Relaxed structures from a DFT study of interstitial N at the coincidence interface of B20 CoSi(001) with Ti-terminated TiN(111)

They can include metastable forms and reference structures, such as a clean host or a free molecule. Learned potentials proposed many of the starting structures, and made any amorphous part.

A slab (Co72N46Si72Ti60, net moment 6.8 μB), relaxed in r2SCAN with the first 54 atoms held:
250
Lattice="8.7644 0 0 -4.3822 13.1466 0 0 0 34.04" pbc="T T F"
N 2.917 3.534 12.516
N 0.014 3.611 12.501
N -1.472 6.168 12.519
N 1.44 6.208 12.533
N 4.38 0.949 12.618
N 1.45 0.997 12.553
N 7.294 0.954 12.572
N 5.823 3.569 12.569
N 4.365 6.162 12.551
N -0.006 8.824 12.609
N 2.901 8.774 12.597
N 5.819 8.817 12.614
N -1.475 11.44 12.634
N 4.403 11.509 12.608
N 1.457 11.472 12.668
Ti 7.329 2.768 13.596
Ti 2.895 5.268 13.582
Ti 2.973 10.552 13.641
Ti 0.004 0.122 13.714
Ti 2.877 0.099 13.688
Ti -0.015 5.352 13.735
Ti -1.472 7.897 13.672
Ti 5.854 0.094 13.85
Ti 4.371 2.693 13.777
Ti 1.453 2.789 13.754
Ti 5.835 5.296 13.75
Ti 1.444 7.903 13.841
Ti 4.337 7.865 13.765
Ti -2.953 10.542 13.784
Ti -0.01 10.596 13.877
Si 2.731 1.835 15.731
Co -0.924 4.048 15.664
Co 3.558 4.154 15.66
Si 2.69 6.474 15.738
Si 6.923 1.785 15.807
Si -1.687 6.347 15.753
Co -0.784 8.612 15.798
Co 3.519 8.699 15.791
Co -0.718 12.825 15.825
Co 3.406 12.785 15.813
Si -1.666 10.73 15.935
Si 2.469 10.727 15.968
Si 1.313 4.169 16.13
Si -3.056 12.839 16.119
Si 5.69 4.057 16.34
Si 5.723 8.518 16.328
Co 0.435 1.923 16.429
Co 0.453 6.366 16.543
Co 4.849 6.366 16.525
Si 1.326 8.508 16.544
Co 4.838 10.729 16.612
Si 1.307 12.811 16.645
Co 4.795 1.92 16.656
Co 0.402 10.696 16.824
N 1.449 6.262 5.378
Ti 0.059 5.4 6.402
Ti 2.842 5.401 6.406
Ti 1.45 7.883 6.414
Ti -0.008 0.083 6.526
Ti 2.911 0.081 6.527
Ti 5.835 0.081 6.522
Ti 1.452 2.696 6.528
Ti 4.362 2.729 6.514
Ti 7.308 2.731 6.517
Ti 5.835 5.372 6.519
Ti -1.487 7.999 6.544
Ti 4.391 8.001 6.545
Ti -2.93 10.601 6.542
Ti -0.004 10.584 6.545
Ti 2.906 10.585 6.547
N -0.012 1.832 7.641
N 2.917 1.831 7.642
N 5.833 1.834 7.627
N -1.482 4.466 7.609
N 1.452 4.474 7.618
N 4.382 4.467 7.609
N -0.011 7.104 7.645
N 2.912 7.103 7.643
N 5.833 7.102 7.657
N -1.468 9.729 7.673
N 1.451 9.737 7.661
N 4.37 9.729 7.672
N -2.928 12.347 7.66
N -0.009 12.348 7.655
N 2.911 12.347 7.653
Ti -0.02 3.59 8.832
Ti 2.925 3.587 8.836
Ti 5.831 3.564 8.84
Ti -1.476 6.195 8.841
Ti 1.452 6.213 8.837
Ti 4.375 6.193 8.837
Ti 1.454 0.95 8.857
Ti 4.373 0.948 8.859
Ti 7.293 0.951 8.854
Ti -2.93 8.849 8.893
Ti 0.001 8.857 8.876
Ti 2.898 8.855 8.874
Ti -1.46 11.472 8.886
Ti 1.45 11.486 8.889
Ti 4.369 11.471 8.876
N -0.01 0.075 10.125
N 2.922 0.065 10.126
N 5.829 0.071 10.137
N 1.456 2.71 10.089
N 4.377 2.699 10.096
N 7.292 2.706 10.093
N -0.01 5.343 10.092
N 2.915 5.332 10.085
N 5.83 5.335 10.09
N -1.47 7.963 10.121
N 1.448 7.972 10.125
N 4.368 7.964 10.119
N -2.929 10.593 10.143
N 2.908 10.59 10.142
N -0.008 10.591 10.153
Ti 0.006 1.83 11.337
Ti 1.439 4.447 11.302
Ti 4.391 4.443 11.344
Ti -1.481 4.473 11.339
Ti 2.917 1.827 11.353
Ti 5.827 1.811 11.355
Ti -0.004 7.091 11.357
Ti 2.906 7.093 11.357
Ti 5.819 7.08 11.37
Ti -1.463 9.723 11.419
Ti 1.437 9.719 11.418
Ti 4.371 9.714 11.397
Ti -2.937 12.325 11.367
Ti 0.007 12.326 11.438
Ti 2.909 12.355 11.402
Co 2.559 0.958 17.848
Co -1.782 5.374 17.844
Co 2.593 5.375 17.804
Co 7.019 0.998 17.944
Si -0.875 3.224 17.879
Si 3.455 3.244 17.884
Si -0.892 7.61 17.942
Si 3.506 7.627 17.928
Co -1.811 9.731 17.966
Co 2.616 9.761 18.01
Si -0.923 12.005 18.041
Si 3.509 11.985 18.012
Si 0.465 1.039 18.705
Si 0.474 5.404 18.676
Si 4.842 5.405 18.677
Si 4.836 1.046 18.78
Co 1.345 3.16 18.759
Co 5.74 3.175 18.788
Co 1.358 7.539 18.812
Co 5.729 7.533 18.801
Si 4.842 9.792 18.774
Si 0.469 9.78 18.858
Co -3.041 11.93 18.859
Co 1.355 11.947 18.903
Co -0.842 4.101 20.045
Co 3.521 4.099 20.038
Si 2.643 1.868 20.125
Si 7.047 1.874 20.143
Si -1.723 6.219 20.118
Si 2.663 6.223 20.113
Co -0.863 8.45 20.109
Co 3.536 8.457 20.106
Co -0.87 12.882 20.125
Co 3.545 12.879 20.124
Si -1.733 10.612 20.186
Si 2.669 10.622 20.197
Si 1.29 4.048 20.925
Si 5.669 4.051 20.927
Co 0.422 1.917 21.005
Co 4.791 1.917 21.004
Co 0.418 6.274 20.99
Co 4.796 6.272 20.985
Si 1.294 8.407 20.974
Si 5.672 8.41 20.965
Co 0.41 10.665 21.047
Co 4.801 10.665 21.037
Si -3.1 12.819 20.985
Si 1.281 12.822 20.998
Co 2.602 0.998 22.291
Co 6.987 0.998 22.29
Si -0.902 3.233 22.323
Si 3.475 3.233 22.323
Co -1.778 5.36 22.272
Co 2.604 5.361 22.271
Si -0.902 7.592 22.341
Si 3.484 7.593 22.34
Co -1.782 9.737 22.307
Co 2.604 9.738 22.307
Si -0.91 11.993 22.36
Si 3.48 11.994 22.358
Si 0.468 5.412 23.137
Si 4.849 5.412 23.137
Si 0.464 1.042 23.152
Si 4.845 1.043 23.153
Co 1.337 3.181 23.198
Co 5.718 3.181 23.195
Co 1.336 7.551 23.21
Co 5.717 7.551 23.209
Si 0.468 9.793 23.169
Si 4.85 9.793 23.166
Co -3.048 11.945 23.223
Co 1.335 11.945 23.221
Co -0.844 4.105 24.475
Co 3.538 4.106 24.474
Si -1.734 6.238 24.548
Si 2.648 6.239 24.548
Co -0.844 8.48 24.488
Co 3.538 8.481 24.488
Co -0.844 12.875 24.491
Co 3.538 12.874 24.491
Si 2.646 1.867 24.553
Si 7.028 1.867 24.552
Si -1.735 10.624 24.563
Si 2.648 10.625 24.562
Co 0.399 1.89 25.377
Co 4.781 1.89 25.376
Si 1.28 4.041 25.362
Si 5.663 4.041 25.36
Co 0.4 6.265 25.373
Co 4.782 6.265 25.372
Si 1.283 8.418 25.371
Si 5.664 8.418 25.371
Co 0.399 10.649 25.385
Co 4.782 10.649 25.386
Si -3.103 12.807 25.375
Si 1.28 12.807 25.375
Co 2.641 0.957 26.657
Co 7.022 0.958 26.656
Co -1.741 5.334 26.65
Co 2.642 5.334 26.65
Co -1.741 9.716 26.661
Co 2.641 9.716 26.661
Si -0.869 3.192 26.917
Si 3.513 3.192 26.917
Si -0.868 7.568 26.918
Si 3.514 7.568 26.918
Si -0.871 11.956 26.923
Si 3.512 11.956 26.922
Si 0.498 0.959 27.541
Si 4.88 0.959 27.541
Co 1.319 3.132 27.491
Co 5.701 3.132 27.49
Si 0.499 5.338 27.535
Si 4.882 5.337 27.535
Co 1.32 7.509 27.494
Co 5.702 7.509 27.494
Si 0.5 9.717 27.545
Si 4.882 9.717 27.545
Co -3.065 11.895 27.498
Co 1.318 11.895 27.498

A slab (Co72N46Si72Ti60, net moment 8.6 μB), relaxed in r2SCAN with the first 54 atoms held:
250
Lattice="8.7644 0 0 -4.3822 13.1466 0 0 0 34.04" pbc="T T F"
N 2.917 3.534 12.516
N 0.014 3.611 12.501
N -1.472 6.168 12.519
N 1.44 6.208 12.533
N 4.38 0.949 12.618
N 1.45 0.997 12.553
N 7.294 0.954 12.572
N 5.823 3.569 12.569
N 4.365 6.162 12.551
N -0.006 8.824 12.609
N 2.901 8.774 12.597
N 5.819 8.817 12.614
N -1.475 11.44 12.634
N 4.403 11.509 12.608
N 1.457 11.472 12.668
Ti 7.329 2.768 13.596
Ti 2.895 5.268 13.582
Ti 2.973 10.552 13.641
Ti 0.004 0.122 13.714
Ti 2.877 0.099 13.688
Ti -0.015 5.352 13.735
Ti -1.472 7.897 13.672
Ti 5.854 0.094 13.85
Ti 4.371 2.693 13.777
Ti 1.453 2.789 13.754
Ti 5.835 5.296 13.75
Ti 1.444 7.903 13.841
Ti 4.337 7.865 13.765
Ti -2.953 10.542 13.784
Ti -0.01 10.596 13.877
Si 2.731 1.835 15.731
Co -0.924 4.048 15.664
Co 3.558 4.154 15.66
Si 2.69 6.474 15.738
Si 6.923 1.785 15.807
Si -1.687 6.347 15.753
Co -0.784 8.612 15.798
Co 3.519 8.699 15.791
Co -0.718 12.825 15.825
Co 3.406 12.785 15.813
Si -1.666 10.73 15.935
Si 2.469 10.727 15.968
Si 1.313 4.169 16.13
Si -3.056 12.839 16.119
Si 5.69 4.057 16.34
Si 5.723 8.518 16.328
Co 0.435 1.923 16.429
Co 0.453 6.366 16.543
Co 4.849 6.366 16.525
Si 1.326 8.508 16.544
Co 4.838 10.729 16.612
Si 1.307 12.811 16.645
Co 4.795 1.92 16.656
Co 0.402 10.696 16.824
N 4.386 4.428 5.337
Ti 4.372 2.84 6.402
Ti 2.995 5.307 6.428
Ti 5.75 5.314 6.425
Ti -0.009 0.077 6.522
Ti 2.91 0.091 6.531
Ti 5.836 0.092 6.532
Ti 1.458 2.693 6.526
Ti 7.294 2.695 6.53
Ti -0.01 5.341 6.499
Ti -1.477 7.984 6.524
Ti 1.457 7.984 6.524
Ti 4.375 7.99 6.536
Ti -2.931 10.605 6.531
Ti -0.01 10.61 6.532
Ti 2.913 10.607 6.536
N -0.01 1.828 7.628
N 2.917 1.834 7.636
N 5.832 1.835 7.635
N -1.477 4.462 7.605
N 1.458 4.462 7.607
N -0.011 7.094 7.629
N 2.917 7.105 7.64
N 5.829 7.11 7.647
N -1.468 9.726 7.659
N 1.448 9.726 7.66
N 4.371 9.728 7.66
N -2.925 12.348 7.655
N 2.907 12.348 7.654
N -0.009 12.357 7.655
N 4.374 4.481 7.784
Ti 4.373 0.963 8.845
Ti -0.012 3.572 8.827
Ti 2.899 3.565 8.846
Ti 5.851 3.56 8.844
Ti -1.48 6.196 8.818
Ti 1.462 6.197 8.808
Ti 1.442 0.947 8.856
Ti 7.304 0.942 8.86
Ti 4.37 6.24 8.857
Ti -0.011 8.839 8.87
Ti -2.929 8.858 8.878
Ti 2.909 8.853 8.874
Ti -1.461 11.475 8.881
Ti 1.447 11.471 8.88
Ti 4.373 11.471 8.874
N -0.009 0.069 10.13
N 2.922 0.067 10.122
N 5.827 0.071 10.133
N 1.455 2.703 10.099
N 4.379 2.694 10.101
N 7.292 2.703 10.1
N -0.01 5.345 10.084
N 2.91 5.336 10.09
N 5.834 5.339 10.097
N -1.474 7.963 10.118
N 1.447 7.969 10.121
N 4.372 7.971 10.124
N -2.928 10.593 10.141
N 2.907 10.591 10.142
N -0.009 10.589 10.15
Ti 0.006 1.83 11.337
Ti 4.392 4.443 11.342
Ti -1.48 4.474 11.343
Ti 1.435 4.452 11.307
Ti 2.918 1.822 11.357
Ti 5.826 1.809 11.359
Ti -0.005 7.092 11.357
Ti 2.901 7.093 11.362
Ti 5.823 7.077 11.369
Ti -1.463 9.725 11.417
Ti 1.435 9.724 11.422
Ti 4.371 9.709 11.394
Ti -2.938 12.324 11.364
Ti 0.007 12.328 11.436
Ti 2.908 12.354 11.4
Co 2.559 0.958 17.848
Co -1.782 5.374 17.844
Co 2.593 5.376 17.804
Co 7.019 0.998 17.944
Si -0.875 3.223 17.88
Si 3.455 3.244 17.883
Si -0.892 7.61 17.942
Si 3.506 7.627 17.928
Co -1.811 9.732 17.966
Co 2.615 9.761 18.011
Si -0.923 12.005 18.041
Si 3.509 11.985 18.012
Si 0.465 1.039 18.705
Si 0.474 5.404 18.676
Si 4.842 5.405 18.677
Si 4.835 1.047 18.78
Co 1.345 3.16 18.759
Co 5.74 3.175 18.788
Co 1.358 7.539 18.812
Co 5.729 7.533 18.801
Si 4.842 9.792 18.774
Si 0.469 9.78 18.858
Co -3.041 11.93 18.859
Co 1.355 11.947 18.903
Co -0.843 4.101 20.045
Co 3.521 4.099 20.038
Si 2.643 1.868 20.125
Si 7.047 1.875 20.143
Si -1.723 6.219 20.118
Si 2.662 6.223 20.113
Co -0.863 8.45 20.109
Co 3.536 8.457 20.106
Co -0.87 12.882 20.125
Co 3.545 12.879 20.124
Si -1.733 10.612 20.186
Si 2.669 10.622 20.197
Si 1.29 4.048 20.925
Si 5.668 4.051 20.926
Co 0.422 1.917 21.005
Co 4.791 1.917 21.004
Co 0.418 6.274 20.99
Co 4.796 6.272 20.985
Si 1.294 8.408 20.974
Si 5.672 8.41 20.965
Co 0.41 10.666 21.047
Co 4.801 10.666 21.037
Si -3.101 12.819 20.985
Si 1.281 12.822 20.998
Co 2.602 0.998 22.291
Co 6.987 0.998 22.29
Si -0.902 3.233 22.323
Si 3.475 3.233 22.323
Co -1.778 5.36 22.272
Co 2.604 5.361 22.271
Si -0.902 7.592 22.341
Si 3.484 7.593 22.34
Co -1.782 9.737 22.307
Co 2.604 9.738 22.307
Si -0.91 11.993 22.36
Si 3.48 11.994 22.358
Si 0.467 5.412 23.137
Si 4.849 5.412 23.137
Si 0.464 1.042 23.152
Si 4.845 1.044 23.153
Co 1.336 3.181 23.198
Co 5.718 3.181 23.195
Co 1.335 7.551 23.21
Co 5.717 7.551 23.209
Si 0.468 9.793 23.169
Si 4.85 9.794 23.166
Co -3.048 11.945 23.223
Co 1.335 11.945 23.221
Co -0.844 4.105 24.475
Co 3.537 4.106 24.474
Si -1.734 6.238 24.547
Si 2.648 6.239 24.548
Co -0.844 8.48 24.488
Co 3.538 8.481 24.488
Co -0.844 12.875 24.491
Co 3.538 12.874 24.491
Si 2.645 1.867 24.553
Si 7.028 1.867 24.552
Si -1.735 10.624 24.563
Si 2.648 10.625 24.562
Co 0.399 1.89 25.377
Co 4.781 1.89 25.376
Si 1.28 4.041 25.361
Si 5.662 4.041 25.36
Co 0.4 6.265 25.372
Co 4.782 6.265 25.372
Si 1.282 8.418 25.371
Si 5.664 8.418 25.371
Co 0.399 10.649 25.385
Co 4.782 10.649 25.386
Si -3.103 12.807 25.375
Si 1.28 12.807 25.375
Co 2.64 0.958 26.656
Co 7.022 0.958 26.656
Co -1.741 5.334 26.65
Co 2.642 5.334 26.65
Co -1.741 9.716 26.661
Co 2.641 9.716 26.661
Si -0.869 3.192 26.917
Si 3.513 3.192 26.917
Si -0.868 7.568 26.918
Si 3.514 7.568 26.918
Si -0.871 11.956 26.923
Si 3.512 11.956 26.922
Si 0.498 0.959 27.541
Si 4.88 0.959 27.541
Co 1.319 3.132 27.491
Co 5.701 3.132 27.49
Si 0.499 5.338 27.535
Si 4.882 5.337 27.535
Co 1.32 7.509 27.494
Co 5.702 7.509 27.494
Si 0.5 9.717 27.545
Si 4.882 9.718 27.545
Co -3.065 11.895 27.498
Co 1.318 11.895 27.498

A slab (Co72N46Si72Ti60, net moment 9.9 μB), relaxed in r2SCAN with the first 54 atoms held:
250
Lattice="8.7644 0 0 -4.3822 13.1466 0 0 0 34.04" pbc="T T F"
N 2.917 3.534 12.516
N 0.014 3.611 12.501
N -1.472 6.168 12.519
N 1.44 6.208 12.533
N 4.38 0.949 12.618
N 1.45 0.997 12.553
N 7.294 0.954 12.572
N 5.823 3.569 12.569
N 4.365 6.162 12.551
N -0.006 8.824 12.609
N 2.901 8.774 12.597
N 5.819 8.817 12.614
N -1.475 11.44 12.634
N 4.403 11.509 12.608
N 1.457 11.472 12.668
Ti 7.329 2.768 13.596
Ti 2.895 5.268 13.582
Ti 2.973 10.552 13.641
Ti 0.004 0.122 13.714
Ti 2.877 0.099 13.688
Ti -0.015 5.352 13.735
Ti -1.472 7.897 13.672
Ti 5.854 0.094 13.85
Ti 4.371 2.693 13.777
Ti 1.453 2.789 13.754
Ti 5.835 5.296 13.75
Ti 1.444 7.903 13.841
Ti 4.337 7.865 13.765
Ti -2.953 10.542 13.784
Ti -0.01 10.596 13.877
Si 2.731 1.835 15.731
Co -0.924 4.048 15.664
Co 3.558 4.154 15.66
Si 2.69 6.474 15.738
Si 6.923 1.785 15.807
Si -1.687 6.347 15.753
Co -0.784 8.612 15.798
Co 3.519 8.699 15.791
Co -0.718 12.825 15.825
Co 3.406 12.785 15.813
Si -1.666 10.73 15.935
Si 2.469 10.727 15.968
Si 1.313 4.169 16.13
Si -3.056 12.839 16.119
Si 5.69 4.057 16.34
Si 5.723 8.518 16.328
Co 0.435 1.923 16.429
Co 0.453 6.366 16.543
Co 4.849 6.366 16.525
Si 1.326 8.508 16.544
Co 4.838 10.729 16.612
Si 1.307 12.811 16.645
Co 4.795 1.92 16.656
Co 0.402 10.696 16.824
Ti -0.01 0.081 6.525
Ti 2.912 0.08 6.527
Ti 5.834 0.082 6.527
Ti 1.451 2.716 6.506
Ti 4.373 2.715 6.508
Ti 7.296 2.717 6.51
Ti -0.01 5.357 6.502
Ti 2.911 5.357 6.504
Ti 5.835 5.36 6.505
Ti -1.471 7.991 6.52
Ti 1.449 7.992 6.52
Ti 4.374 7.991 6.52
Ti -2.931 10.608 6.531
Ti -0.01 10.608 6.534
Ti 2.912 10.61 6.536
N -0.01 1.831 7.635
N 2.915 1.831 7.636
N 5.833 1.831 7.638
N -1.472 4.468 7.623
N 1.453 4.468 7.624
N 4.373 4.469 7.624
N -0.011 7.105 7.639
N 2.912 7.104 7.637
N 5.833 7.106 7.642
N -1.47 9.73 7.661
N 1.451 9.73 7.662
N 4.371 9.729 7.66
N 2.91 12.35 7.658
N -2.928 12.35 7.658
N -0.009 12.35 7.66
Ti -0.012 3.582 8.833
Ti 2.917 3.58 8.838
Ti 5.832 3.575 8.835
Ti -1.471 6.214 8.845
Ti 1.453 6.214 8.834
Ti 4.37 6.211 8.841
Ti 4.373 0.946 8.862
Ti 7.293 0.949 8.858
Ti 1.454 0.953 8.853
Ti -2.93 8.847 8.875
Ti -0.011 8.845 8.874
Ti 2.909 8.843 8.872
Ti -1.464 11.472 8.884
Ti 1.45 11.469 8.883
Ti 4.373 11.471 8.874
N -0.009 0.074 10.124
N 2.921 0.064 10.126
N 5.829 0.068 10.136
N 1.457 2.704 10.092
N 4.378 2.697 10.097
N 7.291 2.704 10.094
N -0.01 5.345 10.091
N 2.914 5.334 10.084
N 5.83 5.337 10.091
N -1.475 7.966 10.121
N 1.448 7.971 10.124
N 4.372 7.966 10.118
N -2.929 10.59 10.139
N 2.908 10.589 10.14
N -0.009 10.589 10.151
Ti 0.006 1.829 11.339
Ti 1.438 4.448 11.306
Ti 4.392 4.443 11.346
Ti -1.482 4.471 11.341
Ti 2.917 1.825 11.356
Ti 5.827 1.812 11.358
Ti -0.004 7.092 11.362
Ti 2.906 7.094 11.361
Ti 5.819 7.078 11.368
Ti -1.464 9.723 11.417
Ti 1.437 9.722 11.421
Ti 4.372 9.714 11.395
Ti -2.937 12.325 11.366
Ti 0.008 12.326 11.438
Ti 2.908 12.355 11.401
Co 2.559 0.957 17.847
Co -1.782 5.375 17.844
Co 2.593 5.376 17.804
Co 7.02 0.998 17.943
Si -0.875 3.224 17.879
Si 3.455 3.244 17.883
Si -0.892 7.611 17.943
Si 3.506 7.627 17.928
Co -1.811 9.732 17.966
Co 2.615 9.761 18.011
Si -0.923 12.004 18.041
Si 3.509 11.985 18.012
Si 0.465 1.038 18.704
Si 0.473 5.405 18.676
Si 4.842 5.406 18.677
Si 4.835 1.046 18.779
Co 1.345 3.16 18.758
Co 5.74 3.176 18.786
Co 1.357 7.54 18.813
Co 5.729 7.534 18.801
Si 4.842 9.792 18.775
Si 0.468 9.78 18.859
Co -3.041 11.928 18.86
Co 1.355 11.946 18.903
Co -0.843 4.102 20.044
Co 3.519 4.1 20.036
Si 2.643 1.867 20.122
Si 7.047 1.874 20.14
Si -1.723 6.222 20.119
Si 2.661 6.224 20.113
Co -0.863 8.45 20.111
Co 3.535 8.458 20.107
Co -0.87 12.88 20.125
Co 3.546 12.878 20.123
Si -1.733 10.61 20.189
Si 2.668 10.621 20.198
Si 1.289 4.05 20.922
Si 5.668 4.053 20.924
Co 0.423 1.917 21.001
Co 4.791 1.918 21.001
Co 0.417 6.277 20.991
Co 4.796 6.274 20.983
Si 1.292 8.408 20.977
Si 5.672 8.411 20.968
Co 4.802 10.663 21.038
Si -3.099 12.817 20.985
Si 1.28 12.821 20.996
Co 0.41 10.663 21.051
Co 2.604 0.996 22.288
Co 6.987 0.997 22.285
Si -0.902 3.234 22.319
Si 3.474 3.234 22.317
Co -1.778 5.362 22.27
Co 2.603 5.364 22.27
Si 3.483 7.595 22.341
Co -1.779 9.735 22.314
Co 2.601 9.737 22.308
Si -0.9 7.595 22.352
Si -0.909 11.989 22.363
Si 3.482 11.993 22.354
Si 0.468 1.042 23.145
Si 4.845 1.043 23.148
Si 0.466 5.413 23.136
Si 4.847 5.414 23.131
Co 1.337 3.182 23.191
Co 5.718 3.184 23.189
Co 1.332 7.553 23.219
Co 5.716 7.554 23.216
Si 0.463 9.794 23.184
Si 4.852 9.793 23.169
Co -3.044 11.939 23.226
Co 1.335 11.946 23.22
Si 2.647 1.865 24.545
Si 7.033 1.873 24.541
Co -0.843 4.106 24.472
Co 3.536 4.104 24.465
Si -1.741 6.229 24.54
Si 2.647 6.238 24.542
Co -0.845 8.477 24.522
Co 3.533 8.483 24.488
Co -0.839 12.871 24.494
Co 3.546 12.883 24.477
Si -1.732 10.617 24.589
Si 2.654 10.634 24.55
Co 0.403 1.887 25.367
Co 4.784 1.896 25.36
Si 1.278 4.033 25.355
Si 5.66 4.041 25.353
Co 0.392 6.268 25.381
Co 4.775 6.257 25.368
Si 1.283 8.425 25.385
Si 5.657 8.422 25.386
Co 0.407 10.665 25.412
Co 4.781 10.652 25.376
Si -3.097 12.803 25.375
Si 1.287 12.821 25.363
Co 2.65 0.964 26.648
Co 7.033 0.97 26.643
Co 2.627 5.327 26.638
Co 2.656 9.739 26.649
Co -1.745 5.328 26.661
Co -1.746 9.695 26.716
Si -0.862 3.182 26.918
Si 3.517 3.191 26.91
Si -0.948 7.47 26.916
Si 3.479 7.575 26.88
Si 3.545 11.981 26.915
Si -0.839 11.988 26.975
Si 0.508 0.958 27.533
Si 4.88 0.992 27.528
Co 1.327 3.116 27.478
Co 5.708 3.136 27.479
Si 0.493 5.282 27.541
Si 4.858 5.308 27.53
Co 1.345 7.453 27.52
Co 5.618 7.489 27.5
Co -3.043 11.903 27.497
Co 1.369 11.988 27.515
Si 4.852 9.738 27.563
Si 0.667 9.911 27.645
N -0.271 8.565 28.119
